Relaxed point defects in PtP4F12 (I-43m)

Each is one defect in a periodic cell, named by the atoms that it adds and removes. Nearby atoms may have rearranged, and its site needn't be the most stable one. Unless it was free, the lattice is the bulk crystal's, which may come from another functional.

Pt in place of one F atom (F47P16Pt5, charge -1), loosely relaxed in r2SCAN+rVV10:
68
Lattice="-8.0257 -8.0257 0 -8.0257 0 -8.0257 0 -8.0257 -8.0257" pbc="T T T"
Pt -15.991 -15.965 -15.916
P -9.219 -9.239 -14.662
P -14.578 -14.635 -14.612
P -10.721 -13.332 -13.404
F -9.158 -9.231 -13.094
Pt -6.348 -6.963 -12.51
Pt -12.035 -11.995 -12.242
P -13.652 -13.282 -11.101
F -7.02 -9.44 -10.876
F -9.239 -6.969 -10.872
F -7.049 -4.584 -10.929
F -9.289 -10.96 -10.83
P -10.853 -10.858 -10.772
F -10.936 -9.291 -10.813
F -6.003 -6.84 -10.327
F -5.189 -4.894 -9.583
P -6.852 -9.453 -9.318
F -5.296 -9.359 -9.299
P -9.355 -6.823 -9.322
F -9.208 -5.272 -9.253
P -9.229 -14.706 -9.178
F -10.996 -11.014 -9.22
F -10.908 -6.9 -9.214
F -9.157 -13.143 -9.144
F -6.989 -10.991 -9.112
P -14.706 -9.217 -9.138
F -13.143 -9.155 -9.054
F -2.763 -6.812 -9.112
F -6.84 -2.734 -8.971
Pt -8.081 -8.112 -8.033
F -13.099 -6.657 -7.207
F -5.192 -6.828 -7.109
F -6.916 -5.22 -7.085
F -5.212 -10.653 -6.951
F -5.032 -3.143 -6.963
F -6.797 -13.081 -6.868
F -10.9 -9.287 -6.922
P -6.736 -6.757 -6.896
F -10.674 -5.207 -6.941
F -9.225 -10.937 -6.827
F -2.754 -9.148 -6.776
F -2.757 -5.254 -6.806
F -9.112 -2.769 -6.817
P -9.354 -9.383 -6.744
F -5.093 -1.335 -5.461
P -5.279 -10.649 -5.387
P -5.193 -2.889 -5.437
F -6.84 -10.681 -5.25
F -10.84 -6.866 -5.278
F -6.734 -6.778 -5.333
P -2.648 -5.359 -5.255
F -6.747 -2.996 -5.346
F -9.311 -9.254 -5.189
F -5.111 -9.102 -5.188
F -2.815 -6.905 -5.135
F -1.103 -5.274 -5.127
F -9.171 -5.221 -5.144
Pt -3.948 -4.05 -4.023
F -6.842 -5.111 -2.953
F -5.232 -6.819 -2.787
P -5.303 -5.262 -2.752
F -1.182 -2.758 -2.79
F -2.923 -1.174 -2.823
F -6.788 -9.172 -2.677
F -9.099 -6.848 -2.708
P -2.737 -2.72 -2.714
F -5.248 -5.054 -1.217
F -2.878 -2.848 -1.166

Pt in place of one F atom (F47P16Pt5, charge +2, atomic moments summing to 0.8 μB), loosely relaxed in r2SCAN+rVV10:
68
Lattice="-8.0257 -8.0257 0 -8.0257 0 -8.0257 0 -8.0257 -8.0257" pbc="T T T"
Pt -7.91 -7.994 -15.616
P -14.449 -14.533 -14.89
P -9.38 -9.411 -14.655
P -13.316 -10.599 -13.321
P -10.733 -13.342 -13.241
Pt -6.888 -7.598 -13.164
F -9.4 -9.447 -13.111
Pt -12.137 -12.045 -12.086
F -5.778 -6.783 -11.276
F -7.203 -9.041 -11.145
F -7.078 -4.844 -10.972
P -13.589 -13.227 -10.942
F -9.281 -6.788 -10.904
F -9.319 -11.054 -10.73
P -10.865 -10.884 -10.666
F -10.918 -9.327 -10.674
F -5.321 -9.007 -9.714
P -6.864 -9.189 -9.569
F -6.878 -10.744 -9.541
F -5.397 -5.416 -9.411
P -9.393 -6.69 -9.341
F -10.941 -6.822 -9.226
F -9.298 -5.139 -9.218
P -9.185 -14.862 -9.05
F -11.062 -11.118 -9.14
F -9.043 -13.329 -9.024
P -14.676 -9.316 -9.005
F -13.143 -9.144 -8.957
F -2.687 -7.007 -8.996
F -6.782 -2.826 -8.908
Pt -8.046 -7.99 -8.146
F -12.959 -6.565 -7.268
F -10.857 -9.161 -6.957
F -6.648 -13.006 -6.888
F -9.189 -10.833 -6.944
F -5.219 -10.587 -6.853
F -2.85 -9.225 -6.924
F -5.187 -6.842 -6.938
F -6.859 -5.182 -6.889
F -2.803 -5.163 -6.903
F -9.19 -2.885 -6.921
P -9.306 -9.282 -6.833
P -6.74 -6.739 -6.831
F -10.649 -5.236 -6.769
F -5.001 -2.887 -6.787
P -2.584 -5.352 -5.379
F -9.205 -9.166 -5.284
F -6.865 -6.909 -5.287
F -2.68 -6.904 -5.31
F -1.038 -5.204 -5.331
P -5.118 -2.871 -5.245
F -6.84 -10.621 -5.144
F -10.882 -6.862 -5.077
F -6.666 -2.931 -5.124
F -5.053 -9.081 -5.046
F -4.928 -1.334 -4.983
F -9.211 -5.2 -4.911
Pt -3.85 -4.143 -3.976
F -6.885 -5.075 -3.132
F -2.831 -1.199 -2.941
F -5.336 -6.836 -2.816
P -5.385 -5.285 -2.815
F -1.09 -2.769 -2.705
P -2.643 -2.72 -2.694
F -6.896 -9.122 -2.49
F -8.929 -7.106 -2.519
F -5.433 -5.06 -1.278
F -2.866 -2.741 -1.155

Pt in place of one F atom (F47P16Pt5, charge -2, atomic moments summing to 0.7 μB), loosely relaxed in r2SCAN+rVV10:
68
Lattice="-8.0257 -8.0257 0 -8.0257 0 -8.0257 0 -8.0257 -8.0257" pbc="T T T"
Pt -7.997 -7.982 -15.912
P -9.231 -9.278 -14.652
P -14.62 -14.764 -14.451
P -10.761 -13.24 -13.341
F -9.158 -9.268 -13.084
Pt -6.352 -7.036 -12.33
Pt -12.068 -11.86 -12.24
P -13.795 -13.149 -11.339
F -7.101 -4.229 -11.279
F -7.076 -9.852 -11
F -9.313 -6.948 -10.923
F -9.357 -11.02 -10.7
P -10.907 -10.835 -10.704
F -10.914 -9.262 -10.666
F -5.996 -7.979 -10.311
F -5.619 -5.237 -9.733
P -6.731 -9.426 -9.514
F -5.218 -9.867 -9.384
P -9.311 -6.799 -9.361
F -9.134 -5.24 -9.326
F -11.126 -11.055 -9.164
F -10.868 -6.816 -9.177
P -9.233 -14.695 -9.134
P -14.687 -9.193 -9.131
F -2.771 -6.788 -9.09
F -9.154 -13.136 -9.033
F -7.181 -10.901 -8.987
F -13.128 -9.077 -9.017
F -6.749 -2.723 -9.005
Pt -8.04 -8.054 -8.087
F -13.141 -6.778 -7.069
F -5.147 -6.726 -7.133
F -6.913 -5.174 -7.144
F -5.109 -10.545 -6.984
F -10.84 -9.186 -6.953
P -6.706 -6.716 -6.967
F -4.919 -3.179 -6.965
F -10.701 -5.185 -6.886
F -9.246 -10.9 -6.788
P -9.284 -9.331 -6.802
F -2.765 -9.162 -6.751
F -2.774 -5.234 -6.776
F -9.145 -2.811 -6.801
F -6.822 -13.199 -6.724
F -5.034 -1.353 -5.489
F -6.798 -10.524 -5.364
P -5.233 -10.5 -5.431
F -6.721 -6.712 -5.393
F -6.701 -3.012 -5.436
P -5.146 -2.902 -5.449
F -9.24 -9.134 -5.244
F -5.076 -8.946 -5.244
F -10.878 -6.774 -5.167
P -2.65 -5.365 -5.227
F -2.833 -6.912 -5.136
F -1.103 -5.298 -5.124
F -9.208 -5.136 -5.076
Pt -3.928 -4.04 -3.993
F -6.825 -5.042 -2.87
F -1.16 -2.649 -2.907
F -2.945 -1.129 -2.825
F -6.741 -9.113 -2.672
F -9.089 -6.769 -2.671
F -5.233 -6.762 -2.716
P -5.289 -5.202 -2.669
P -2.706 -2.667 -2.733
F -2.736 -2.812 -1.181
F -5.225 -5.01 -1.133

P in place of one Pt atom (F48P17Pt3, charge +1), loosely relaxed in r2SCAN+rVV10:
68
Lattice="-8.0257 -8.0257 0 -8.0257 0 -8.0257 0 -8.0257 -8.0257" pbc="T T T"
P -14.911 -14.252 -14.947
P -9.059 -9.87 -14.489
F -6.943 -6.519 -13.454
P -13.118 -10.769 -13.384
P -10.812 -13.592 -13.229
F -9.271 -9.322 -13.035
Pt -12.045 -12.174 -12.032
F -5.055 -7.051 -11.005
F -6.846 -5.528 -10.954
F -6.861 -9.234 -10.878
F -9.267 -6.956 -10.881
P -13.316 -13.543 -10.819
F -11.308 -9.242 -10.787
P -10.986 -10.76 -10.676
F -9.425 -10.651 -10.668
F -14.438 -11.17 -9.795
P -15.048 -9.751 -9.514
P -6.742 -9.316 -9.323
P -9.328 -6.784 -9.33
F -5.204 -5.478 -9.262
F -9.207 -5.227 -9.277
P -9.154 -14.236 -9.166
F -6.872 -10.87 -9.188
F -5.186 -9.233 -9.22
F -10.877 -6.883 -9.171
F -9.023 -12.729 -9.08
F -11.191 -10.921 -9.135
F -2.62 -6.503 -9.092
F -13.751 -9.107 -8.883
Pt -8.02 -8.037 -8.04
P -8.216 -15.521 -7.854
F -13.449 -6.552 -7.185
F -6.987 -12.747 -7.064
F -2.382 -9.322 -7.077
F -9.188 -10.864 -6.87
F -4.915 -10.93 -6.903
F -10.856 -9.205 -6.857
F -5.166 -6.885 -6.895
F -2.826 -5.102 -6.877
F -5.298 -2.913 -6.878
P -9.301 -9.306 -6.753
F -10.895 -5.535 -6.762
F -6.845 -5.235 -6.77
P -6.716 -6.792 -6.737
F -9.53 -3.319 -6.251
F -5.375 -1.126 -5.354
F -6.654 -10.677 -5.334
F -4.789 -9.246 -5.256
P -2.728 -5.205 -5.316
P -5.337 -2.69 -5.337
F -9.181 -9.206 -5.199
F -6.779 -6.982 -5.189
F -2.872 -6.75 -5.196
F -1.164 -5.132 -5.216
F -9.258 -5.646 -5.069
F -6.871 -2.929 -5.113
F -11.107 -7.088 -5.007
Pt -3.974 -3.882 -4.05
F -6.863 -9.139 -2.927
F -5.13 -6.719 -2.853
F -6.802 -5.065 -2.884
F -1.09 -2.918 -2.935
P -5.243 -5.17 -2.77
P -2.629 -2.691 -2.741
F -2.609 -1.126 -2.714
F -8.9 -6.558 -2.601
F -5.157 -5.032 -1.213
F -2.698 -2.92 -1.202

P in place of one Pt atom (F48P17Pt3, charge -1), loosely relaxed in r2SCAN+rVV10:
68
Lattice="-8.0257 -8.0257 0 -8.0257 0 -8.0257 0 -8.0257 -8.0257" pbc="T T T"
F -13.299 -14.483 -14.753
P -9.169 -9.701 -14.653
P -14.849 -14.368 -14.562
F -9.764 -11.079 -14.055
P -13.319 -10.644 -13.231
F -8.881 -9.109 -13.21
F -6.825 -6.488 -12.994
Pt -12.096 -12.135 -12.159
F -10.477 -14.639 -11.129
F -9.147 -11.049 -11.073
F -10.781 -9.354 -11.054
P -10.698 -10.913 -10.928
F -6.852 -9.299 -10.918
F -9.081 -6.914 -10.945
F -5.287 -6.885 -10.766
P -13.282 -13.345 -10.715
F -6.8 -5.09 -10.569
P -9.557 -14.887 -9.83
F -13.624 -10.554 -9.831
F -9.373 -13.341 -9.527
F -10.77 -10.976 -9.366
P -6.73 -9.412 -9.367
F -10.824 -7.007 -9.362
P -9.276 -6.844 -9.402
F -5.179 -9.308 -9.264
F -6.853 -10.963 -9.248
F -9.223 -5.293 -9.246
F -4.906 -5.193 -9.194
P -14.469 -9.435 -9.011
F -2.777 -7.118 -8.885
F -13.188 -8.538 -8.766
Pt -8.012 -8.116 -8.093
P -7.992 -15.437 -7.643
F -10.967 -5.218 -7.055
F -10.854 -9.34 -7.006
F -6.859 -5.272 -6.962
F -2.572 -9.049 -6.852
F -5.191 -6.933 -6.886
F -5.102 -2.964 -6.867
F -9.13 -10.931 -6.846
F -5.322 -10.561 -6.773
P -9.309 -9.384 -6.81
P -6.744 -6.821 -6.811
F -2.828 -5.163 -6.828
F -6.896 -12.796 -6.577
F -11.143 -7.006 -5.542
P -10.922 -5.458 -5.51
F -9.361 -5.52 -5.362
F -9.285 -9.197 -5.261
F -6.891 -6.9 -5.261
P -2.735 -5.291 -5.285
F -6.84 -2.981 -5.266
P -5.295 -2.773 -5.328
F -5.282 -1.215 -5.302
F -2.839 -6.833 -5.156
F -1.199 -5.129 -5.111
F -6.84 -10.559 -4.963
F -4.991 -9.13 -4.941
Pt -4.026 -4.011 -3.999
F -5.091 -6.884 -2.985
F -6.852 -5.316 -2.909
P -5.3 -5.361 -2.773
F -1.158 -2.935 -2.835
F -2.793 -1.245 -2.788
P -2.707 -2.799 -2.694
F -6.988 -8.757 -2.313
F -5.203 -5.308 -1.222
F -2.794 -2.927 -1.141

P in place of one Pt atom (F48P17Pt3, charge -3), loosely relaxed in r2SCAN+rVV10:
68
Lattice="-8.0257 -8.0257 0 -8.0257 0 -8.0257 0 -8.0257 -8.0257" pbc="T T T"
P -15.006 -14.82 -14.815
P -9.556 -9.337 -14.786
P -10.705 -13.283 -13.284
P -13.305 -10.778 -13.254
F -7.016 -6.863 -13.225
F -9.571 -9.518 -13.058
Pt -11.946 -11.98 -11.981
F -6.799 -5.059 -11.067
F -6.693 -9.208 -10.871
F -8.995 -6.818 -10.87
F -5.241 -6.786 -10.917
P -13.301 -13.253 -10.772
F -9.146 -10.673 -10.675
F -10.893 -9.1 -10.745
P -10.703 -10.648 -10.649
F -9.56 -13.056 -9.516
F -13.375 -9.507 -9.509
P -9.549 -14.783 -9.338
P -15.038 -9.321 -9.326
P -6.555 -9.323 -9.324
P -9.036 -6.694 -9.318
F -3.136 -6.654 -9.265
F -6.693 -10.87 -9.209
F -5.01 -9.221 -9.222
F -10.58 -6.609 -9.155
F -8.645 -5.212 -9.168
F -5.37 -5.154 -9.214
F -7.152 -2.877 -9.171
F -10.892 -10.747 -9.101
Pt -7.825 -8.044 -8.044
F -7.024 -13.232 -6.871
F -13.422 -6.908 -6.909
F -8.996 -10.872 -6.822
F -5.246 -10.927 -6.786
F -5.063 -6.803 -6.8
F -10.91 -5.154 -6.802
F -6.768 -5.179 -6.834
F -9.335 -2.902 -6.845
F -5.077 -2.698 -6.793
P -9.036 -9.32 -6.696
F -3.144 -9.271 -6.661
P -6.616 -6.727 -6.726
F -2.902 -5.059 -6.725
F -10.581 -9.156 -6.61
F -9.143 -5.247 -5.25
F -6.852 -2.626 -5.267
F -8.645 -9.171 -5.214
F -5.377 -9.22 -5.16
F -10.908 -6.802 -5.156
F -6.77 -6.836 -5.179
P -2.801 -5.156 -5.157
P -5.278 -2.588 -5.233
F -5.151 -1.022 -5.166
F -6.802 -11.076 -5.059
F -2.901 -6.725 -5.057
F -1.23 -5.108 -5.108
Pt -4.154 -3.942 -3.942
F -2.584 -1.326 -3.755
F -1.169 -3.192 -3.195
F -7.152 -9.175 -2.883
F -9.335 -6.841 -2.903
F -5.078 -6.791 -2.694
F -6.852 -5.263 -2.625
P -5.277 -5.23 -2.586
P -2.549 -2.594 -2.596
F -2.582 -3.752 -1.327
P -1.655 -1.143 -1.146
F -5.15 -5.161 -1.02

P in place of one Pt atom (F48P17Pt3, charge -2, atomic moments summing to 0.3 μB), loosely relaxed in r2SCAN+rVV10:
68
Lattice="-8.0257 -8.0257 0 -8.0257 0 -8.0257 0 -8.0257 -8.0257" pbc="T T T"
P -14.834 -14.428 -14.678
P -9.004 -9.66 -14.721
F -9.505 -11.137 -14.146
P -10.902 -13.439 -13.482
P -13.298 -10.586 -13.275
F -8.887 -9.053 -13.219
F -6.806 -6.603 -13.101
Pt -12.095 -12.06 -12.156
F -10.531 -14.567 -11.054
F -9.202 -10.907 -10.985
F -10.872 -9.256 -11.033
P -10.761 -10.811 -10.895
F -6.847 -9.26 -10.901
F -9.146 -6.92 -10.918
F -5.213 -6.895 -10.903
P -13.295 -13.359 -10.786
F -6.828 -5.213 -10.704
P -9.522 -14.829 -9.756
F -14.12 -10.817 -9.759
F -9.43 -13.235 -9.501
P -6.72 -9.375 -9.353
P -9.288 -6.826 -9.371
F -10.878 -10.866 -9.334
F -5.172 -9.245 -9.253
F -10.835 -6.974 -9.277
F -4.979 -5.252 -9.251
F -6.818 -10.927 -9.238
F -9.208 -5.276 -9.239
P -14.784 -9.473 -9.013
F -13.324 -8.795 -8.816
F -2.755 -7.083 -8.816
Pt -8.015 -8.098 -8.07
P -8.022 -15.452 -7.785
F -10.863 -9.304 -6.986
F -10.927 -5.202 -7.007
F -5.192 -6.891 -6.901
F -6.881 -5.25 -6.935
F -9.147 -10.906 -6.826
F -5.256 -10.517 -6.817
P -9.32 -9.359 -6.789
F -2.527 -9.166 -6.822
P -6.743 -6.795 -6.797
F -13.282 -6.618 -6.833
F -2.815 -5.132 -6.836
F -5.117 -3.026 -6.818
F -6.717 -12.821 -6.579
F -11.18 -6.954 -5.472
F -9.349 -5.538 -5.289
P -2.692 -5.313 -5.299
P -5.261 -2.817 -5.285
F -9.294 -9.168 -5.242
F -6.864 -6.891 -5.247
F -2.805 -6.857 -5.222
F -1.149 -5.172 -5.156
F -5.214 -1.263 -5.245
F -6.829 -10.508 -5.07
F -6.792 -3.026 -5.126
F -4.988 -9.068 -4.991
Pt -3.969 -4.06 -3.979
F -5.064 -6.907 -2.907
F -6.799 -5.303 -2.876
F -1.122 -2.92 -2.829
F -2.81 -1.265 -2.805
P -5.248 -5.378 -2.737
P -2.668 -2.808 -2.684
F -6.952 -8.781 -2.451
F -5.153 -5.279 -1.189
F -2.78 -2.939 -1.138

P in place of one F atom (F47P17Pt4, charge +2), loosely relaxed in r2SCAN+rVV10:
68
Lattice="-8.0257 -8.0257 0 -8.0257 0 -8.0257 0 -8.0257 -8.0257" pbc="T T T"
Pt -7.913 -7.923 -15.667
P -14.413 -14.485 -14.929
P -9.47 -9.464 -14.889
F -9.561 -9.545 -13.361
P -7.385 -7.495 -13.43
P -10.66 -13.292 -13.221
P -13.295 -10.654 -13.218
Pt -12.048 -12.046 -12.011
F -5.232 -6.905 -11.039
F -6.903 -5.239 -11.046
F -6.916 -9.277 -10.853
F -9.249 -6.908 -10.87
P -13.38 -13.381 -10.848
F -9.254 -10.932 -10.703
F -10.915 -9.257 -10.707
P -10.807 -10.811 -10.635
P -6.762 -9.33 -9.292
P -9.321 -6.751 -9.31
F -5.327 -5.323 -9.292
F -9.167 -5.198 -9.254
P -9.197 -14.802 -9.183
P -14.815 -9.219 -9.208
F -5.207 -9.186 -9.239
F -10.876 -6.814 -9.172
F -9.007 -13.29 -9.069
F -10.985 -10.984 -9.096
F -6.836 -10.882 -9.134
F -13.3 -9.038 -9.111
F -2.685 -6.943 -9.057
F -6.959 -2.706 -9.081
Pt -8.035 -8.024 -8.023
F -2.903 -9.212 -7.238
F -9.233 -2.903 -7.228
F -12.906 -6.655 -7.1
F -6.572 -12.969 -7.016
F -5.188 -6.855 -6.861
F -6.853 -5.184 -6.861
F -2.726 -5.222 -6.924
F -5.255 -2.715 -6.921
F -9.194 -10.848 -6.807
F -5.171 -10.647 -6.75
F -10.863 -9.177 -6.806
P -6.743 -6.74 -6.754
F -10.657 -5.17 -6.753
P -9.305 -9.291 -6.712
P -2.7 -5.298 -5.366
P -5.327 -2.714 -5.362
F -9.178 -9.164 -5.16
F -6.862 -6.858 -5.201
F -2.832 -6.852 -5.234
F -1.136 -5.218 -5.185
F -6.88 -2.855 -5.229
F -5.268 -1.137 -5.168
F -6.821 -10.746 -5.069
F -10.757 -6.819 -5.071
F -5.111 -9.121 -4.957
F -9.126 -5.114 -4.965
Pt -4.003 -3.99 -4.131
F -5.19 -6.821 -2.926
F -6.848 -5.142 -2.94
P -5.297 -5.266 -2.847
F -1.177 -2.836 -2.846
P -2.733 -2.729 -2.799
F -2.838 -1.173 -2.839
F -7.05 -8.986 -2.67
F -8.969 -7.024 -2.648
F -5.178 -5.138 -1.292
F -2.911 -2.914 -1.261

P in place of one F atom (F47P17Pt4, charge -2), loosely relaxed in r2SCAN+rVV10:
68
Lattice="-8.0257 -8.0257 0 -8.0257 0 -8.0257 0 -8.0257 -8.0257" pbc="T T T"
Pt -7.969 -7.97 -15.927
P -9.251 -9.25 -14.69
P -14.643 -14.645 -14.509
P -10.762 -13.378 -13.337
P -13.379 -10.763 -13.333
F -9.287 -9.28 -13.123
P -6.891 -6.876 -12.537
Pt -12.12 -12.121 -12.191
P -5.595 -5.602 -11.061
F -6.906 -9.594 -10.872
F -9.593 -6.905 -10.87
F -9.369 -11.023 -10.834
P -10.942 -10.942 -10.761
F -11.028 -9.37 -10.837
F -5.077 -7.074 -10.545
F -7.063 -5.087 -10.527
F -5.107 -5.126 -9.501
P -6.791 -9.461 -9.33
P -9.461 -6.789 -9.327
F -11.04 -11.038 -9.194
F -5.237 -9.44 -9.229
F -9.437 -5.235 -9.226
P -9.21 -14.701 -9.144
F -9.143 -13.133 -9.102
P -14.701 -9.209 -9.146
F -13.134 -9.145 -9.106
F -2.739 -6.811 -9.056
F -6.813 -2.738 -9.063
F -7.012 -10.97 -8.994
F -10.97 -7.007 -8.993
Pt -8.015 -8.016 -8.149
F -5.14 -6.819 -7.053
F -6.811 -5.141 -7.057
F -6.692 -13.085 -6.961
F -9.174 -10.836 -7.005
F -10.836 -9.177 -7.005
F -13.081 -6.707 -6.954
P -6.689 -6.691 -6.952
F -5.248 -10.693 -6.874
P -9.29 -9.29 -6.858
F -2.784 -9.144 -6.866
F -10.698 -5.241 -6.878
F -2.931 -5.03 -6.927
F -5.035 -2.921 -6.925
F -9.151 -2.783 -6.863
F -6.794 -6.791 -5.391
P -2.71 -5.185 -5.393
F -1.192 -4.914 -5.35
P -5.189 -2.706 -5.39
F -9.219 -9.218 -5.3
F -2.711 -6.74 -5.332
F -6.745 -2.709 -5.33
F -4.921 -1.188 -5.34
F -6.926 -10.774 -5.232
F -10.771 -6.925 -5.24
F -5.192 -9.212 -5.065
F -9.21 -5.191 -5.076
Pt -3.993 -3.992 -4.034
F -5.154 -6.816 -2.851
F -1.16 -2.823 -2.865
F -2.822 -1.159 -2.865
F -6.818 -5.153 -2.847
F -6.818 -9.093 -2.684
F -9.101 -6.815 -2.683
P -5.265 -5.263 -2.741
P -2.71 -2.71 -2.749
F -5.13 -5.131 -1.201
F -2.819 -2.819 -1.198

P in place of one F atom (F47P17Pt4, charge +1, atomic moments summing to 0.6 μB), loosely relaxed in r2SCAN+rVV10:
68
Lattice="-8.0257 -8.0257 0 -8.0257 0 -8.0257 0 -8.0257 -8.0257" pbc="T T T"
Pt -7.966 -7.961 -15.751
P -14.503 -14.532 -14.91
P -9.457 -9.446 -14.912
F -9.557 -9.542 -13.374
P -7.41 -7.428 -13.353
P -10.672 -13.292 -13.231
P -13.297 -10.668 -13.227
Pt -12.047 -12.045 -12.005
F -5.222 -6.897 -11.008
F -6.893 -5.229 -11.009
F -9.27 -6.892 -10.852
P -13.37 -13.374 -10.826
F -6.898 -9.283 -10.844
F -9.241 -10.908 -10.739
P -10.794 -10.794 -10.657
F -10.903 -9.241 -10.74
P -6.754 -9.332 -9.286
P -9.329 -6.746 -9.295
F -5.308 -5.311 -9.269
P -9.253 -14.753 -9.159
P -14.764 -9.263 -9.161
F -5.202 -9.191 -9.219
F -9.181 -5.194 -9.226
F -9.094 -13.219 -9.109
F -10.956 -10.954 -9.115
F -6.839 -10.881 -9.121
F -13.229 -9.112 -9.124
F -2.764 -6.87 -9.099
F -10.879 -6.824 -9.14
F -6.886 -2.772 -9.098
Pt -8.032 -8.02 -8.021
F -2.917 -9.232 -7.222
F -9.25 -2.909 -7.217
F -6.623 -13.003 -7.069
F -12.979 -6.679 -7.09
F -5.182 -6.852 -6.856
F -6.848 -5.181 -6.856
F -2.765 -5.183 -6.925
F -5.186 -2.764 -6.923
F -9.186 -10.844 -6.824
F -5.177 -10.68 -6.758
F -10.852 -9.175 -6.825
P -6.736 -6.736 -6.753
F -10.691 -5.173 -6.763
P -9.299 -9.291 -6.717
P -2.701 -5.281 -5.368
P -5.279 -2.711 -5.366
F -2.752 -6.841 -5.262
F -6.839 -2.766 -5.254
F -9.18 -9.172 -5.166
F -6.86 -6.858 -5.202
F -1.158 -5.093 -5.206
F -5.093 -1.169 -5.193
F -6.824 -10.746 -5.076
F -10.748 -6.818 -5.079
F -5.103 -9.132 -4.988
F -9.135 -5.096 -5.001
Pt -4.019 -4.026 -4.108
F -5.197 -6.853 -2.893
F -6.853 -5.174 -2.904
P -5.299 -5.297 -2.82
F -1.197 -2.852 -2.841
P -2.756 -2.755 -2.793
F -2.864 -1.198 -2.844
F -6.989 -9.04 -2.644
F -9.029 -6.969 -2.643
F -5.168 -5.157 -1.271
F -2.931 -2.929 -1.253

P in place of one F atom (F47P17Pt4, charge -1, atomic moments summing to 0.5 μB), loosely relaxed in r2SCAN+rVV10:
68
Lattice="-8.0257 -8.0257 0 -8.0257 0 -8.0257 0 -8.0257 -8.0257" pbc="T T T"
Pt -15.986 -15.998 -15.963
P -9.264 -9.268 -14.726
P -14.665 -14.67 -14.644
P -10.724 -13.343 -13.332
P -13.346 -10.733 -13.33
F -9.264 -9.264 -13.162
P -6.885 -6.846 -12.547
Pt -12.079 -12.084 -12.151
P -5.496 -5.515 -10.993
F -6.906 -9.532 -10.871
F -9.553 -6.903 -10.864
F -9.319 -10.981 -10.807
F -10.978 -9.323 -10.808
P -10.886 -10.89 -10.734
F -5.073 -7.03 -10.592
F -7.001 -5.091 -10.557
F -5.067 -5.114 -9.454
P -6.799 -9.446 -9.318
P -9.454 -6.793 -9.312
P -9.235 -14.73 -9.213
F -11.007 -11.009 -9.175
F -5.244 -9.403 -9.224
P -14.721 -9.244 -9.22
F -9.405 -5.238 -9.221
F -9.141 -13.171 -9.132
F -13.162 -9.15 -9.146
F -2.758 -6.83 -9.097
F -6.819 -2.768 -9.116
F -6.994 -10.966 -9.024
F -10.973 -6.984 -9.008
Pt -8.033 -8.03 -8.121
F -5.153 -6.833 -7.051
F -6.819 -5.153 -7.052
F -6.765 -13.112 -6.937
F -9.182 -10.844 -6.93
F -5.228 -10.713 -6.869
F -10.846 -9.182 -6.923
F -2.79 -9.151 -6.893
F -13.104 -6.763 -6.925
P -6.701 -6.702 -6.931
F -10.707 -5.22 -6.871
F -2.892 -5.06 -6.916
F -5.078 -2.862 -6.904
F -9.158 -2.795 -6.89
P -9.295 -9.294 -6.803
F -6.795 -6.795 -5.372
P -2.726 -5.22 -5.377
P -5.237 -2.711 -5.363
F -2.779 -6.776 -5.314
F -1.181 -5.039 -5.3
F -6.793 -2.777 -5.301
F -5.07 -1.164 -5.272
F -6.887 -10.789 -5.205
F -9.195 -9.197 -5.249
F -10.776 -6.885 -5.212
F -5.176 -9.183 -5.095
F -9.174 -5.172 -5.1
Pt -3.996 -3.986 -4.04
F -5.157 -6.821 -2.875
F -6.826 -5.158 -2.875
F -1.161 -2.826 -2.864
F -2.825 -1.158 -2.864
F -6.83 -9.133 -2.751
P -5.275 -5.27 -2.759
F -9.136 -6.832 -2.745
P -2.712 -2.709 -2.748
F -5.157 -5.151 -1.212
F -2.825 -2.821 -1.198

F in place of one Pt atom (F49P16Pt3, charge -1), loosely relaxed in r2SCAN+rVV10:
68
Lattice="-8.0257 -8.0257 0 -8.0257 0 -8.0257 0 -8.0257 -8.0257" pbc="T T T"
P -9.489 -9.415 -14.963
P -14.769 -14.895 -14.752
F -9.032 -9.032 -13.501
P -13.485 -10.968 -13.288
F -14.569 -14.422 -13.202
P -10.78 -13.435 -13.148
Pt -12.093 -12.094 -11.977
F -9.28 -10.715 -11.056
F -11.018 -9.136 -11.085
F -6.849 -9.176 -10.851
P -10.83 -10.668 -10.842
F -5.223 -6.898 -10.755
F -9.251 -6.841 -10.813
F -6.906 -5.263 -10.74
P -5.352 -5.344 -10.643
F -14.465 -10.903 -9.586
F -9.15 -13.069 -9.395
F -2.931 -6.59 -9.35
F -10.815 -10.636 -9.279
P -6.79 -9.341 -9.302
P -9.343 -6.748 -9.258
F -6.981 -10.886 -9.241
P -14.723 -9.33 -9.197
P -9.375 -14.608 -9.1
F -5.238 -9.309 -9.138
F -13.17 -9.021 -9.091
F -10.886 -6.886 -9.12
F -9.249 -5.197 -9.129
F -5.24 -5.241 -9.089
Pt -8.049 -8.051 -8.006
F -7.15 -13.434 -7.202
F -13.216 -6.802 -7.036
F -9.242 -10.885 -6.891
F -2.81 -5.171 -6.874
F -5.244 -2.84 -6.863
F -5.375 -11.16 -6.811
F -10.882 -9.195 -6.811
F -5.213 -6.916 -6.789
F -9.172 -2.934 -6.833
P -9.332 -9.336 -6.737
P -6.766 -6.81 -6.677
F -10.784 -5.344 -6.685
F -6.884 -5.255 -6.729
F -3.016 -9.505 -6.623
F -5.438 -9.404 -5.252
P -2.709 -5.274 -5.317
P -5.3 -2.706 -5.311
F -9.182 -9.261 -5.186
F -2.875 -6.823 -5.201
F -1.159 -5.218 -5.186
F -5.223 -1.151 -5.214
F -7 -11.151 -5.106
F -6.885 -6.984 -5.135
F -6.841 -2.86 -5.134
F -10.902 -6.961 -4.979
F -9.231 -5.306 -4.926
Pt -3.961 -3.955 -4.063
F -5.027 -6.792 -2.903
F -6.775 -5.184 -2.909
P -5.232 -5.264 -2.769
F -1.168 -2.784 -2.795
F -2.866 -1.144 -2.806
F -6.922 -8.927 -2.687
P -2.723 -2.694 -2.74
F -9.007 -7.111 -2.513
F -5.095 -5.087 -1.236
F -2.879 -2.851 -1.189
F -6.851 -7.21 -0.883
